Relaxed structures: Fm-3m K2PtCl6(111) on P63mc BeO(10-10)

2 cells of K2PtCl6(111) on 7 of BeO(10-10), with [10-1] along [2-423]; the film is strained by +4.1% and −2.4% in the plane and −0.4% along its normal. The learned potential PET-MAD placed the film on the substrate, for up to three pairs of terminations. DFT then relaxed up to 6 Å on each side of the interface, with the rest of the substrate held and the rest of the film rigid, and the same atoms of each slab alone.

The interface (98 Be, 48 Cl, 16 K, 98 O and 8 Pt atoms), relaxed in r2SCAN+rVV10:
268
Lattice="-5.3774 4.3662 0 -8.0661 -8.7324 0 0 0 50.4" pbc="T T F"
O -10.756 -5.989 6.857
O -8.067 -5.989 6.857
O -10.756 -1.623 6.857
O -8.067 -1.623 6.857
O -5.379 -1.623 6.857
O -2.69 -1.623 6.857
O -5.379 2.743 6.857
Be -10.756 -4.506 7.079
Be -8.068 -4.506 7.079
Be -5.379 -4.506 7.079
Be -8.068 -0.14 7.079
Be -5.379 -0.14 7.079
Be -2.69 -0.14 7.079
Be -5.379 4.226 7.079
Be -9.411 -6.535 7.491
Be -6.723 -6.535 7.491
Be -9.411 -2.169 7.491
Be -6.723 -2.169 7.491
Be -4.034 -2.169 7.491
Be -6.723 2.197 7.491
Be -4.034 2.197 7.491
O -12.101 -3.828 7.557
O -9.412 -3.828 7.557
O -6.724 -3.828 7.557
O -4.035 -3.828 7.557
O -6.724 0.538 7.557
O -4.035 0.538 7.557
O -1.346 0.538 7.557
O -9.412 -6.01 9.149
O -6.723 -6.01 9.149
O -9.412 -1.644 9.149
O -6.723 -1.644 9.149
O -4.034 -1.644 9.149
O -6.723 2.722 9.149
O -4.034 2.722 9.149
Be -12.099 -4.381 9.18
Be -9.41 -4.381 9.18
Be -6.722 -4.381 9.18
Be -9.41 -0.015 9.18
Be -6.722 -0.015 9.18
Be -4.033 -0.015 9.18
Be -1.344 -0.015 9.18
O -8.066 -8.195 9.908
Be -10.755 -6.539 9.901
Be -8.066 -6.539 9.901
O -10.755 -3.829 9.908
O -8.066 -3.829 9.908
O -5.377 -3.829 9.908
Be -10.755 -2.173 9.901
Be -8.066 -2.173 9.901
Be -5.378 -2.173 9.901
Be -2.689 -2.173 9.901
O -8.066 0.537 9.908
O -5.377 0.537 9.908
O -2.689 0.537 9.908
Be -5.378 2.193 9.901
O -10.755 -6.016 11.462
O -8.066 -6.016 11.462
Be -10.755 -4.366 11.462
Be -8.066 -4.366 11.462
Be -5.377 -4.366 11.462
O -10.755 -1.65 11.462
O -8.066 -1.65 11.462
O -5.377 -1.65 11.462
O -2.689 -1.65 11.462
Be -8.066 0 11.462
Be -5.377 0 11.462
Be -2.689 0 11.462
Be 0 0 11.462
O -5.377 2.716 11.462
Be -9.41 -6.55 12.238
Be -6.722 -6.549 12.238
O -12.099 -3.833 12.238
O -9.41 -3.833 12.238
O -6.722 -3.833 12.238
O -4.033 -3.833 12.238
Be -9.41 -2.183 12.238
Be -6.722 -2.183 12.238
Be -4.033 -2.183 12.238
O -6.722 0.533 12.238
O -4.033 0.533 12.238
O -1.344 0.533 12.238
Be -6.722 2.183 12.238
Be -4.033 2.183 12.238
O -9.41 -6.016 13.791
O -6.722 -6.016 13.791
Be -12.099 -4.366 13.791
Be -9.41 -4.366 13.791
Be -6.722 -4.366 13.791
Be -4.033 -4.366 13.791
O -9.41 -1.65 13.791
O -6.722 -1.65 13.791
O -4.033 -1.65 13.791
Be -6.722 0 13.791
Be -4.033 0 13.791
Be -1.344 0 13.791
O -6.722 2.716 13.791
O -4.033 2.716 13.791
O -8.066 -8.2 14.567
Be -8.066 -6.549 14.567
O -10.755 -3.833 14.567
O -8.066 -3.833 14.567
O -5.377 -3.833 14.567
Be -10.755 -2.183 14.567
Be -8.066 -2.183 14.567
Be -5.377 -2.183 14.567
Be -2.689 -2.183 14.567
O -8.066 0.533 14.567
O -5.377 0.533 14.567
O -2.689 0.533 14.567
Be -5.377 2.183 14.567
Be -2.689 2.183 14.567
O -10.755 -6.016 16.119
O -8.066 -6.016 16.119
Be -10.755 -4.366 16.119
Be -8.066 -4.366 16.119
Be -5.377 -4.366 16.119
O -10.755 -1.65 16.119
O -8.066 -1.65 16.119
O -5.377 -1.65 16.119
O -2.689 -1.65 16.119
Be -8.066 0 16.119
Be -5.377 0 16.119
Be -2.689 0 16.119
Be 0 0 16.119
O -5.377 2.716 16.119
Be -9.41 -6.55 16.895
Be -6.722 -6.549 16.895
O -12.099 -3.833 16.895
O -9.41 -3.833 16.895
O -6.722 -3.833 16.895
O -4.033 -3.833 16.895
Be -9.41 -2.183 16.895
Be -6.722 -2.183 16.895
Be -4.033 -2.183 16.895
O -6.722 0.533 16.895
O -4.033 0.533 16.895
O -1.344 0.533 16.895
Be -6.722 2.183 16.895
Be -4.033 2.183 16.895
O -9.405 -1.647 18.45
O -9.416 -6.015 18.452
O -6.719 -6.016 18.453
Be -12.103 -4.355 18.459
Be -9.415 -4.353 18.458
Be -6.72 -4.355 18.452
Be -4.026 -4.356 18.456
O -6.718 -1.649 18.461
O -4.027 -1.646 18.462
Be -6.722 0.008 18.458
Be -4.031 0.012 18.465
Be -1.348 0.01 18.462
O -6.726 2.72 18.46
O -4.043 2.717 18.455
O -8.07 -8.194 19.22
Be -8.067 -6.561 19.172
O -10.765 -3.829 19.209
O -8.066 -3.83 19.194
O -5.37 -3.829 19.195
Be -10.739 -2.199 19.19
Be -8.075 -2.201 19.194
Be -5.366 -2.202 19.184
Be -2.684 -2.195 19.21
O -8.057 0.538 19.219
O -5.384 0.539 19.218
O -2.686 0.538 19.221
Be -5.391 2.173 19.196
Be -2.698 2.17 19.179
O -10.775 -6.001 20.796
O -8.068 -6.01 20.798
Be -5.367 -4.37 20.839
Be -8.071 -4.348 20.844
O -10.742 -1.657 20.794
O -8.062 -1.657 20.824
O -5.368 -1.65 20.828
O -5.392 2.728 20.827
Be -8.076 -8.705 20.876
Be -10.756 -4.339 20.876
O -2.682 -1.648 20.852
Be -8.063 0 20.859
Be -5.38 0.013 20.856
Be -2.689 0.015 20.902
Be -6.71 -6.67 21.247
Be -6.717 -2.346 21.244
Be -9.429 -6.653 21.266
Be -4.043 2.056 21.286
Be -9.41 -2.315 21.429
Be -4.026 -2.328 21.358
Be -6.722 2.056 21.398
O -12.114 -3.779 21.535
O -9.405 -3.823 21.469
O -6.709 -3.819 21.451
O -4.031 -3.829 21.474
O -6.721 0.54 21.547
O -4.047 0.573 21.486
O -1.343 0.601 21.536
Cl -9.66 -1.792 23.87
Cl -6.228 2.719 24.029
K -8.027 -7.404 24.219
Cl -10.548 -5.063 24.204
Cl -3.994 -2.608 24.177
K -6.571 -0.448 24.181
Cl -7.343 -4.155 24.326
Cl -3.349 0.568 24.417
Pt -9.282 -3.541 25.422
Pt -2.629 -1.309 25.537
Cl -11.231 -2.949 26.599
Cl -8.04 -2.064 26.731
Cl -7.298 1.197 26.763
K -5.305 -4.169 26.884
Cl -1.245 0.01 26.878
Cl -8.87 -5.208 26.976
Cl -4.392 -1.009 27.006
K -3.939 2.397 26.958
Cl -10.147 -6.698 29.732
Cl -6.582 -5.591 29.727
Cl -12.695 -4.574 29.719
K -9.343 -3.448 29.676
Cl -5.974 -2.391 29.719
K -2.621 -1.265 29.676
Cl -8.803 -0.149 29.732
Cl -5.238 0.958 29.727
Pt -5.313 -4.17 31.064
Pt -3.968 2.379 31.064
Cl -10.768 -4.928 32.4
Cl -7.204 -3.819 32.392
Cl -4.046 -2.745 32.4
Cl -10.026 -1.582 32.41
Cl -3.305 0.601 32.41
Cl -5.86 2.73 32.392
K -8.006 -7.073 32.451
K -6.662 -0.524 32.451
K -5.31 -4.176 35.229
K -3.966 2.373 35.229
Cl -8.662 -5.302 35.273
Cl -11.491 -3.06 35.285
Cl -7.926 -1.952 35.28
Cl -4.77 -0.877 35.285
Cl -1.205 0.231 35.28
Cl -7.318 1.247 35.273
Pt -8.002 -7.081 36.617
Pt -6.657 -0.532 36.617
Cl -9.893 -6.73 37.945
Cl -8.549 -0.181 37.945
Cl -6.735 -5.656 37.953
Cl -12.715 -4.493 37.962
K -9.35 -3.435 38.004
Cl -5.993 -2.309 37.962
K -2.629 -1.252 38.004
Cl -5.39 0.893 37.953
K -8.025 -7.06 40.768
Cl -10.615 -4.852 40.847
Cl -3.894 -2.669 40.847
Cl -10.03 -1.654 40.804
K -6.681 -0.51 40.768
Cl -3.308 0.529 40.804
Cl -7.508 -3.755 40.858
Cl -6.163 2.794 40.858
Pt -9.385 -3.406 42.206
Pt -2.664 -1.223 42.206
K -5.363 -4.123 43.303
K -4.019 2.426 43.303
Cl -11.291 -3.043 43.509
Cl -8.135 -1.943 43.519
Cl -4.569 -0.86 43.509
Cl -1.413 0.24 43.519
Cl -8.731 -5.178 43.568
Cl -7.387 1.371 43.568

The strained slab of Fm-3m K2PtCl6(111) alone (48 Cl, 16 K and 8 Pt atoms), relaxed in r2SCAN+rVV10:
72
Lattice="-5.3774 4.3662 0 -8.0661 -8.7324 0 0 0 33.6" pbc="T T F"
Cl -10.054 -1.793 7.082
Cl -3.324 0.389 7.078
Cl -10.484 -5.053 7.208
Cl -7.394 -3.798 7.152
Cl -3.76 -2.87 7.207
Cl -6.045 2.746 7.157
K -7.899 -7.12 7.366
K -6.554 -0.569 7.367
Pt -9.296 -3.499 8.465
Pt -2.572 -1.317 8.465
Cl -11.173 -3.199 9.823
Cl -8.121 -1.968 9.776
Cl -4.451 -1.013 9.82
Cl -1.398 0.214 9.777
Cl -8.548 -5.191 9.887
K -5.307 -4.213 9.867
Cl -7.207 1.358 9.891
K -3.961 2.334 9.867
Cl -10.139 -6.706 12.713
Cl -6.574 -5.599 12.709
Cl -12.687 -4.582 12.701
K -9.335 -3.456 12.658
Cl -5.966 -2.399 12.701
K -2.613 -1.273 12.658
Cl -8.794 -0.157 12.713
Cl -5.23 0.951 12.709
Pt -5.305 -4.178 14.046
Pt -3.96 2.372 14.046
K -7.998 -7.081 15.433
Cl -10.76 -4.936 15.382
Cl -7.196 -3.827 15.373
Cl -4.038 -2.753 15.382
Cl -10.018 -1.589 15.391
K -6.654 -0.532 15.433
Cl -3.296 0.594 15.391
Cl -5.852 2.722 15.373
K -5.302 -4.184 18.211
K -3.958 2.366 18.211
Cl -8.654 -5.31 18.254
Cl -11.483 -3.067 18.266
Cl -7.918 -1.96 18.262
Cl -4.761 -0.884 18.266
Cl -1.196 0.223 18.262
Cl -7.31 1.24 18.254
Pt -7.993 -7.089 19.599
Pt -6.649 -0.539 19.599
Cl -9.885 -6.738 20.926
Cl -6.727 -5.664 20.934
Cl -12.707 -4.5 20.944
Cl -5.985 -2.317 20.944
Cl -8.541 -0.188 20.926
Cl -5.382 0.886 20.934
K -9.342 -3.443 20.986
K -2.62 -1.26 20.986
K -8.017 -7.067 23.75
Cl -10.607 -4.86 23.829
Cl -7.5 -3.763 23.84
Cl -3.885 -2.677 23.829
Cl -10.022 -1.662 23.786
K -6.673 -0.518 23.75
Cl -3.3 0.521 23.786
Cl -6.155 2.786 23.84
Pt -9.377 -3.414 25.187
Pt -2.656 -1.231 25.187
K -5.355 -4.131 26.285
K -4.011 2.418 26.285
Cl -8.723 -5.186 26.549
Cl -11.283 -3.051 26.491
Cl -8.127 -1.951 26.5
Cl -4.561 -0.868 26.491
Cl -1.405 0.232 26.5
Cl -7.379 1.364 26.549
